Relaxed point defects in Ca7SnN6 (Ibam)

Each is one defect in a periodic cell, named by the atoms that it adds and removes. Nearby atoms may have rearranged, and its site needn't be the most stable one. Unless it was free, the lattice is the bulk crystal's, which may come from another functional.

Au in place of one Sn atom (AuCa42N36Sn5, charge -1), relaxed in r2SCAN:
84
Lattice="0 11.7651 0 0 0 -12.6687 -9.5078 5.8826 -6.3343" pbc="T T T"
Ca -8.737 9.198 -17.368
Ca -7.13 15.088 -17.314
N -8.241 13.074 -16.797
N -7.728 7.392 -16.458
Ca -9.48 5.884 -15.84
Au -6.339 5.882 -15.838
Ca -6.34 11.762 -15.839
N -4.948 7.392 -15.215
N -7.733 16.136 -15.223
N -8.245 10.458 -14.874
N -4.437 13.075 -14.876
Ca -7.131 8.446 -14.364
Ca -5.551 15.085 -14.357
Ca -2.426 2.656 -14.281
Ca -3.943 9.201 -14.305
Ca -8.742 14.336 -14.303
Ca -8.126 5.285 -12.753
Ca -4.551 6.481 -12.758
N -0.76 1.797 -12.665
N -3.941 4.15 -12.666
N -8.737 7.618 -12.671
N -2.41 7.681 -12.676
N -5.563 9.971 -12.657
Ca -7.693 11.195 -12.672
Ca -1.368 11.217 -12.699
Ca -4.982 12.334 -12.669
N -7.114 13.559 -12.662
Ca -1.803 5.336 -12.641
Ca -2.393 2.598 -11.053
Ca -7.099 8.496 -11.102
Ca -0.746 8.539 -11.057
Ca -3.932 9.131 -11.076
Ca -8.745 14.395 -11.079
Ca -5.577 15.038 -11.102
N -5.071 7.197 -10.484
N -1.923 10.439 -10.471
N -7.61 16.334 -10.486
N -1.313 4.521 -10.396
N -8.22 10.41 -10.432
N -4.461 13.12 -10.431
Ca -9.477 5.884 -9.501
Sn -6.34 5.883 -9.502
Ca -3.204 5.883 -9.504
Sn -0.026 5.884 -9.503
Sn -9.495 11.764 -9.502
Ca -6.34 11.764 -9.502
Sn -3.184 11.765 -9.503
N -1.31 7.246 -8.61
N -4.464 10.412 -8.576
N -8.216 13.12 -8.577
N -1.922 1.324 -8.534
N -5.072 4.569 -8.516
N -7.607 7.197 -8.517
Ca -3.934 2.634 -7.923
Ca -0.753 3.231 -7.949
Ca -5.581 8.496 -7.904
Ca -8.749 9.128 -7.926
Ca -2.4 9.158 -7.948
Ca -7.103 15.041 -7.903
Ca -1.803 6.434 -6.36
N -2.411 4.089 -6.33
N -3.943 7.618 -6.338
N -7.118 9.974 -6.344
N -0.762 9.972 -6.341
Ca -4.984 11.194 -6.335
Ca -7.699 12.337 -6.337
Ca -1.371 12.316 -6.311
N -5.564 13.558 -6.341
N -8.739 15.913 -6.338
Ca -4.554 5.286 -6.249
Ca -8.126 6.479 -6.244
Ca -3.937 2.573 -4.7
Ca -0.773 3.277 -4.723
Ca -2.42 9.111 -4.722
Ca -5.546 8.443 -4.642
N -1.858 1.362 -4.059
N -1.249 7.207 -4.136
N -4.436 10.46 -4.131
N -4.948 4.37 -3.779
Ca -3.199 5.88 -3.16
Sn -3.146 11.767 -3.168
N -1.861 10.402 -2.276
N -1.25 4.557 -2.199
Ca -0.778 8.484 -1.619

Au in place of one Sn atom (AuCa42N36Sn5, charge +1, atomic moments summing to 1.2 μB), loosely relaxed in r2SCAN:
84
Lattice="0 11.7651 0 0 0 -12.6687 -9.5078 5.8826 -6.3343" pbc="T T T"
Ca -8.778 9.206 -17.329
Ca -7.295 15.186 -17.244
N -8.237 13.097 -16.727
Ca -6.354 11.762 -15.806
Au -6.533 6.023 -15.15
N -5.043 7.455 -15.072
N -7.786 16.148 -15.039
N -8.253 10.346 -14.914
N -4.516 13.213 -14.922
Ca -3.911 9.258 -14.269
Ca -2.49 2.658 -14.214
Ca -8.839 14.346 -14.235
Ca -5.745 14.999 -14.125
Ca -7.008 8.615 -14.025
Ca -4.598 6.48 -12.768
N -3.946 4.102 -12.655
Ca -8.176 5.365 -12.696
Ca -1.831 5.369 -12.734
N -2.456 7.684 -12.675
N -8.813 7.737 -12.553
N -5.601 10.057 -12.642
Ca -7.744 11.225 -12.612
Ca -1.336 11.243 -12.592
Ca -4.989 12.364 -12.637
N -7.146 13.55 -12.634
N -0.591 1.789 -12.462
Ca -0.829 8.461 -11.062
Ca -4.007 9.169 -11.073
Ca -2.362 2.618 -10.995
Ca -8.711 14.391 -11.015
Ca -5.539 15.076 -10.998
Ca -7.19 8.513 -10.934
N -1.234 4.592 -10.557
N -5.117 7.231 -10.515
N -7.657 16.337 -10.459
N -1.938 10.387 -10.375
N -8.244 10.48 -10.374
N -4.451 13.13 -10.404
Ca -3.159 5.901 -9.764
Sn -6.355 5.89 -9.55
Sn -0.012 5.868 -9.48
Ca -6.364 11.805 -9.458
Sn -3.218 11.755 -9.475
Ca -0.162 11.592 -9.331
N -5.011 4.514 -8.74
N -1.906 1.35 -8.555
N -7.625 7.216 -8.555
N -1.352 7.168 -8.583
N -4.524 10.423 -8.576
N -8.247 13.127 -8.485
Ca -3.954 2.587 -7.976
Ca -5.627 8.55 -7.862
Ca -2.475 9.113 -7.945
Ca -0.748 3.236 -7.805
Ca -8.79 9.091 -7.817
Ca -7.077 15.011 -7.833
Ca -4.347 5.483 -6.703
Ca -7.995 6.297 -6.379
N -0.815 10.041 -6.39
N -5.524 13.499 -6.369
N -2.406 4.139 -6.261
Ca -1.73 6.489 -6.29
N -3.832 7.804 -6.326
Ca -4.959 11.149 -6.284
Ca -7.673 12.33 -6.263
Ca -1.431 12.372 -6.275
N -8.823 15.83 -6.314
N -7.116 9.867 -6.219
N -6.077 5.552 -5.082
Ca -3.986 2.668 -4.794
Ca -2.37 9.214 -4.741
Ca -0.812 3.322 -4.627
N -5.19 4.787 -4.556
Ca -5.42 8.37 -4.627
N -1.952 1.408 -4.068
N -1.283 7.278 -4.037
N -4.447 10.434 -4.047
Ca -0.026 0.035 -3.195
Ca -3.208 6.003 -3.238
Sn -0.025 5.909 -3.09
Sn -3.211 11.832 -3.142
N -1.352 4.524 -2.27
N -1.887 10.552 -2.168
Ca -0.777 8.572 -1.575

Au in place of one Sn atom (AuCa42N36Sn5, charge +3, atomic moments summing to 1.4 μB), loosely relaxed in r2SCAN:
84
Lattice="0 11.7651 0 0 0 -12.6687 -9.5078 5.8826 -6.3343" pbc="T T T"
Ca -8.802 9.223 -17.326
Ca -7.389 15.108 -17.234
N -8.285 13.087 -16.719
Ca -6.361 11.774 -15.8
Au -6.508 5.974 -15.131
N -5.097 7.396 -15.137
N -7.762 16.167 -15.056
N -8.267 10.342 -14.912
N -4.499 13.23 -14.924
Ca -3.893 9.234 -14.295
Ca -2.465 2.663 -14.188
Ca -8.86 14.32 -14.221
Ca -5.725 14.967 -14.086
Ca -7.044 8.628 -14.034
N -3.957 4.12 -12.651
Ca -1.82 5.357 -12.734
Ca -4.588 6.477 -12.736
N -2.471 7.672 -12.714
N -5.591 10.016 -12.689
N -7.144 13.548 -12.65
Ca -8.149 5.368 -12.621
N -8.784 7.716 -12.581
Ca -7.735 11.227 -12.614
Ca -1.357 11.234 -12.569
Ca -4.986 12.336 -12.641
N -0.618 1.791 -12.469
Ca -4.03 9.179 -11.078
Ca -2.37 2.618 -10.978
Ca -0.894 8.423 -11.046
Ca -8.665 14.373 -10.988
Ca -5.532 15.077 -10.976
Ca -7.184 8.513 -10.932
N -1.254 4.598 -10.558
N -5.111 7.233 -10.504
N -1.951 10.372 -10.358
N -8.234 10.486 -10.379
N -4.449 13.122 -10.423
N -7.66 16.335 -10.423
Ca -3.171 5.885 -9.783
Sn -6.355 5.898 -9.534
Sn -0.038 5.852 -9.465
Ca -6.356 11.817 -9.475
Sn -3.227 11.759 -9.468
Sn -9.5 11.805 -9.417
Ca -0.194 11.605 -9.348
N -5.006 4.511 -8.734
N -1.91 1.357 -8.554
N -1.378 7.146 -8.556
N -7.635 7.252 -8.586
N -4.532 10.447 -8.55
N -8.219 13.124 -8.457
Ca -3.963 2.587 -7.952
Ca -2.487 9.11 -7.961
Ca -5.628 8.561 -7.872
Ca -0.772 3.254 -7.79
Ca -8.778 9.134 -7.828
Ca -7.061 15.029 -7.821
Ca -4.264 5.547 -6.774
Ca -8.071 6.376 -6.437
N -0.744 10.018 -6.436
N -3.823 7.836 -6.292
Ca -4.942 11.18 -6.271
Ca -7.684 12.295 -6.252
Ca -1.395 12.366 -6.294
N -5.547 13.529 -6.309
N -8.791 15.869 -6.297
N -2.403 4.167 -6.202
Ca -1.689 6.507 -6.244
N -7.089 9.837 -6.186
N -6.132 5.483 -5.227
N -5.337 4.641 -4.85
Ca -3.954 2.634 -4.764
Ca -5.432 8.477 -4.667
Ca -2.344 9.241 -4.746
Ca -0.801 3.318 -4.597
N -1.933 1.373 -4.098
N -1.26 7.322 -3.991
N -4.432 10.442 -4.026
Ca -0.031 0.046 -3.171
Ca -3.101 6.045 -3.177
Sn -3.197 11.838 -3.125
N -1.339 4.541 -2.277
N -1.892 10.556 -2.136
Ca -0.757 8.58 -1.578

Au in place of one Sn atom (AuCa42N36Sn5, charge -3), loosely relaxed in r2SCAN:
84
Lattice="0 11.7651 0 0 0 -12.6687 -9.5078 5.8826 -6.3343" pbc="T T T"
Ca -8.674 9.291 -17.498
Ca -7.152 15.314 -17.163
N -7.737 7.431 -16.724
N -8.173 13.116 -16.748
Ca -9.385 5.94 -15.879
Sn -9.502 11.784 -15.84
Ca -6.335 11.759 -15.771
Au -6.335 5.874 -15.133
N -4.883 7.401 -14.981
N -7.787 16.113 -14.991
N -8.225 10.494 -14.837
N -4.442 13.029 -14.845
Ca -7.163 8.423 -14.387
Ca -5.512 15.087 -14.374
Ca -3.951 9.237 -14.208
Ca -8.732 14.291 -14.203
N -0.809 1.785 -12.772
Ca -8.125 5.327 -12.759
Ca -4.542 6.429 -12.759
Ca -1.783 5.328 -12.659
Ca -1.354 11.214 -12.714
N -3.872 4.052 -12.638
N -8.791 7.7 -12.64
N -2.334 7.678 -12.584
N -5.543 10.02 -12.556
Ca -7.689 11.173 -12.603
Ca -4.975 12.356 -12.599
N -7.119 13.513 -12.565
Ca -2.36 2.601 -11.107
Ca -7.079 8.505 -11.094
Ca -5.583 15.024 -11.087
Ca -0.698 8.563 -11.028
Ca -3.896 9.114 -11.025
Ca -8.765 14.408 -11.021
N -5.055 7.183 -10.485
N -1.887 10.462 -10.496
N -7.613 16.345 -10.486
N -1.27 4.527 -10.412
N -8.23 10.386 -10.362
N -4.44 13.136 -10.36
Ca -9.492 5.889 -9.53
Sn -6.331 5.878 -9.511
Ca -3.18 5.868 -9.53
Sn -3.149 11.748 -9.499
Ca -6.332 11.761 -9.37
N -1.864 1.3 -8.558
N -5.067 4.536 -8.564
N -7.598 7.214 -8.563
N -1.308 7.246 -8.623
N -4.404 10.349 -8.592
N -8.264 13.173 -8.598
Ca -3.909 2.594 -8.031
Ca -0.734 3.238 -7.997
Ca -8.765 9.152 -8.037
Ca -5.589 8.484 -7.879
Ca -2.369 9.155 -7.921
Ca -7.086 15.043 -7.882
N -7.173 10.104 -6.545
N -5.505 13.431 -6.527
N -2.354 4.085 -6.438
Ca -1.811 6.423 -6.375
Ca -4.519 5.229 -6.278
Ca -8.149 6.532 -6.275
N -3.948 7.602 -6.316
N -0.825 9.958 -6.252
Ca -5 11.094 -6.33
Ca -1.375 12.309 -6.333
Ca -7.677 12.437 -6.333
N -8.724 15.924 -6.319
Ca -3.984 2.478 -4.826
Ca -0.794 3.271 -4.779
Ca -2.455 9.081 -4.691
Ca -5.514 8.202 -4.487
N -1.274 7.178 -4.164
N -1.887 1.346 -4.084
N -4.934 4.334 -4.058
N -4.498 10.405 -4.081
Ca -3.281 5.811 -3.205
Sn -0.014 5.89 -3.169
Sn -3.165 11.74 -3.178
N -1.857 10.391 -2.29
N -1.294 4.574 -2.221
Ca -2.429 2.638 -1.658
Ca -0.802 8.476 -1.592

Au in place of one Sn atom (AuCa42N36Sn5, charge -2, atomic moments summing to 0.7 μB), loosely relaxed in r2SCAN:
84
Lattice="0 11.7651 0 0 0 -12.6687 -9.5078 5.8826 -6.3343" pbc="T T T"
Ca -8.716 9.245 -17.441
Ca -7.148 15.197 -17.217
N -8.203 13.089 -16.763
N -7.729 7.413 -16.61
Ca -9.427 5.905 -15.868
Ca -6.335 11.76 -15.785
Au -6.333 5.875 -15.424
N -4.902 7.407 -15.075
N -7.765 16.11 -15.081
N -8.238 10.48 -14.841
N -4.429 13.041 -14.845
Ca -7.145 8.435 -14.375
Ca -5.525 15.08 -14.374
Ca -3.941 9.226 -14.244
Ca -8.739 14.303 -14.241
Ca -8.117 5.308 -12.774
Ca -4.551 6.453 -12.778
N -0.779 1.798 -12.714
Ca -1.795 5.331 -12.65
N -8.762 7.665 -12.651
Ca -1.346 11.217 -12.705
N -3.906 4.094 -12.65
N -2.368 7.678 -12.618
N -5.555 9.996 -12.603
Ca -7.684 11.184 -12.622
Ca -4.981 12.345 -12.618
N -7.111 13.534 -12.607
Ca -2.378 2.6 -11.081
Ca -7.08 8.499 -11.096
Ca -5.579 15.027 -11.092
Ca -0.725 8.544 -11.031
Ca -3.917 9.12 -11.045
Ca -8.749 14.399 -11.044
N -5.061 7.182 -10.491
N -1.905 10.449 -10.492
N -7.605 16.34 -10.495
N -1.291 4.522 -10.404
N -8.219 10.389 -10.378
N -4.452 13.13 -10.373
Ca -9.476 5.88 -9.527
Sn -6.334 5.879 -9.509
Ca -3.194 5.871 -9.528
Sn -0.011 5.889 -9.5
Sn -3.159 11.751 -9.5
Ca -6.334 11.757 -9.418
N -1.317 7.242 -8.619
N -4.422 10.373 -8.578
N -8.246 13.147 -8.583
N -1.885 1.306 -8.547
N -5.07 4.551 -8.539
N -7.6 7.205 -8.543
Ca -3.926 2.603 -7.992
Ca -0.747 3.233 -7.972
Ca -8.747 9.149 -7.993
Ca -5.583 8.489 -7.886
Ca -2.38 9.155 -7.924
Ca -7.095 15.039 -7.889
N -2.383 4.079 -6.377
Ca -1.813 6.425 -6.365
N -7.145 10.036 -6.444
N -5.528 13.496 -6.438
Ca -4.534 5.252 -6.262
Ca -8.133 6.512 -6.259
N -3.952 7.604 -6.314
N -0.791 9.963 -6.285
Ca -4.996 11.142 -6.325
Ca -1.367 12.31 -6.322
Ca -7.678 12.388 -6.329
N -8.715 15.925 -6.312
Ca -3.943 2.519 -4.772
Ca -0.78 3.268 -4.751
Ca -2.428 9.101 -4.694
Ca -5.518 8.317 -4.547
N -1.258 7.19 -4.155
N -1.868 1.348 -4.07
N -4.468 10.43 -4.097
N -4.939 4.344 -3.938
Ca -3.238 5.846 -3.191
Sn -0.001 5.885 -3.168
Sn -3.15 11.749 -3.169
N -1.846 10.394 -2.283
N -1.275 4.569 -2.209
Ca -2.423 2.647 -1.633
Ca -0.787 8.477 -1.594

Au in place of one Sn atom (AuCa42N36Sn5, atomic moments summing to 0.7 μB), loosely relaxed in r2SCAN:
84
Lattice="0 11.7651 0 0 0 -12.6687 -9.5078 5.8826 -6.3343" pbc="T T T"
Ca -8.776 9.191 -17.354
Ca -7.289 15.272 -17.196
N -8.221 13.114 -16.716
Ca -6.355 11.767 -15.789
Au -6.512 6.002 -15.163
N -5.011 7.449 -15.075
N -7.802 16.146 -14.988
N -8.242 10.356 -14.912
N -4.516 13.194 -14.89
Ca -3.916 9.256 -14.282
Ca -2.48 2.647 -14.219
Ca -8.831 14.336 -14.224
Ca -5.738 15.014 -14.125
Ca -7.009 8.593 -14.049
Ca -4.596 6.456 -12.788
Ca -8.17 5.37 -12.7
Ca -1.823 5.357 -12.727
N -2.445 7.676 -12.653
N -3.929 4.082 -12.627
N -5.599 10.035 -12.639
Ca -7.746 11.206 -12.603
Ca -1.341 11.25 -12.607
Ca -4.999 12.352 -12.625
N -7.152 13.532 -12.619
N -0.632 1.809 -12.509
N -8.811 7.74 -12.55
Ca -0.808 8.473 -11.063
Ca -3.985 9.148 -11.08
Ca -2.371 2.622 -11.009
Ca -8.721 14.395 -11.009
Ca -5.546 15.067 -10.99
Ca -7.182 8.512 -10.936
N -1.227 4.583 -10.541
N -5.112 7.219 -10.527
N -7.655 16.338 -10.461
N -1.928 10.397 -10.386
N -8.239 10.476 -10.354
N -4.452 13.123 -10.4
Ca -3.16 5.895 -9.75
Sn -6.353 5.889 -9.547
Sn -0.002 5.874 -9.484
Sn -3.208 11.754 -9.474
Ca -0.13 11.617 -9.355
Ca -6.364 11.812 -9.432
N -5.015 4.508 -8.738
N -1.895 1.344 -8.557
N -7.624 7.23 -8.576
N -1.345 7.176 -8.585
N -4.514 10.417 -8.575
N -8.255 13.135 -8.482
Ca -3.927 2.605 -7.964
Ca -5.621 8.544 -7.855
Ca -2.464 9.121 -7.935
Ca -0.731 3.232 -7.829
Ca -8.795 9.096 -7.837
Ca -7.071 15.018 -7.805
Ca -4.387 5.495 -6.663
Ca -7.983 6.292 -6.374
N -0.819 10.049 -6.36
N -5.505 13.483 -6.386
N -2.381 4.116 -6.298
Ca -1.74 6.467 -6.305
N -3.815 7.823 -6.323
Ca -4.954 11.133 -6.274
Ca -1.439 12.38 -6.271
N -8.847 15.821 -6.317
N -7.125 9.888 -6.245
Ca -7.666 12.354 -6.25
N -6.137 5.578 -5.124
Ca -4.019 2.728 -4.789
Ca -2.392 9.203 -4.74
Ca -0.808 3.322 -4.645
N -5.199 4.824 -4.576
Ca -5.443 8.312 -4.62
N -1.961 1.425 -4.061
N -1.29 7.266 -4.057
N -4.466 10.427 -4.034
Ca -3.249 5.971 -3.26
Ca -0.029 0.041 -3.207
Sn -3.219 11.836 -3.151
Sn -0.034 5.913 -3.093
N -1.356 4.526 -2.272
N -1.889 10.549 -2.185
Ca -0.783 8.573 -1.568

Au in place of one Sn atom (AuCa42N36Sn5, charge +2, atomic moments summing to 0.6 μB), loosely relaxed in r2SCAN:
84
Lattice="0 11.7651 0 0 0 -12.6687 -9.5078 5.8826 -6.3343" pbc="T T T"
Ca -8.793 9.213 -17.32
Ca -7.388 15.116 -17.197
N -8.275 13.061 -16.736
Ca -6.363 11.769 -15.788
Au -6.517 6.004 -15.209
N -5.039 7.439 -15.118
N -7.772 16.138 -15.036
N -8.265 10.336 -14.903
N -4.507 13.232 -14.918
Ca -3.904 9.241 -14.272
Ca -2.479 2.671 -14.193
Ca -8.859 14.351 -14.21
Ca -5.747 14.986 -14.101
Ca -7.009 8.613 -14.036
Ca -4.592 6.488 -12.778
Ca -8.165 5.349 -12.68
Ca -1.822 5.371 -12.734
N -2.459 7.686 -12.678
N -5.59 10.047 -12.658
N -3.954 4.121 -12.645
N -8.791 7.717 -12.567
Ca -7.728 11.222 -12.608
Ca -1.35 11.24 -12.57
Ca -4.99 12.358 -12.632
N -7.151 13.55 -12.631
N -0.621 1.799 -12.48
Ca -4.028 9.177 -11.06
Ca -2.365 2.617 -10.981
Ca -0.883 8.424 -11.021
Ca -8.695 14.395 -10.992
Ca -5.54 15.079 -10.985
Ca -7.186 8.514 -10.932
N -1.247 4.592 -10.559
N -5.121 7.228 -10.527
N -1.946 10.379 -10.363
N -8.24 10.484 -10.368
N -4.446 13.132 -10.403
N -7.652 16.338 -10.442
Ca -3.171 5.897 -9.82
Sn -0.034 5.848 -9.463
Sn -6.354 5.897 -9.545
Ca -6.356 11.811 -9.478
Sn -3.219 11.755 -9.465
Ca -0.162 11.583 -9.321
N -4.995 4.516 -8.747
N -7.638 7.243 -8.59
N -1.38 7.155 -8.572
N -4.531 10.436 -8.557
N -1.907 1.346 -8.539
N -8.223 13.128 -8.455
Ca -3.958 2.581 -7.974
Ca -5.637 8.558 -7.854
Ca -2.487 9.112 -7.933
Ca -0.754 3.231 -7.779
Ca -8.783 9.129 -7.838
Ca -7.057 15.03 -7.814
Ca -4.249 5.546 -6.789
Ca -8.072 6.372 -6.436
N -0.798 10.013 -6.382
N -3.833 7.828 -6.288
Ca -4.944 11.167 -6.273
Ca -7.672 12.291 -6.256
Ca -1.405 12.349 -6.275
N -5.524 13.511 -6.335
N -8.787 15.875 -6.302
N -2.386 4.178 -6.205
Ca -1.681 6.523 -6.249
N -7.102 9.834 -6.197
N -6.141 5.435 -5.287
N -5.325 4.637 -4.861
Ca -3.949 2.632 -4.779
Ca -2.358 9.237 -4.708
Ca -0.802 3.32 -4.595
Ca -5.418 8.458 -4.622
N -1.939 1.389 -4.081
N -1.263 7.311 -3.992
N -4.444 10.468 -4.033
Ca -0.029 0.032 -3.203
Ca -3.141 6.047 -3.217
Sn -0.001 5.923 -3.076
Sn -3.2 11.842 -3.119
N -1.341 4.541 -2.266
N -1.888 10.551 -2.146
Ca -0.76 8.578 -1.565
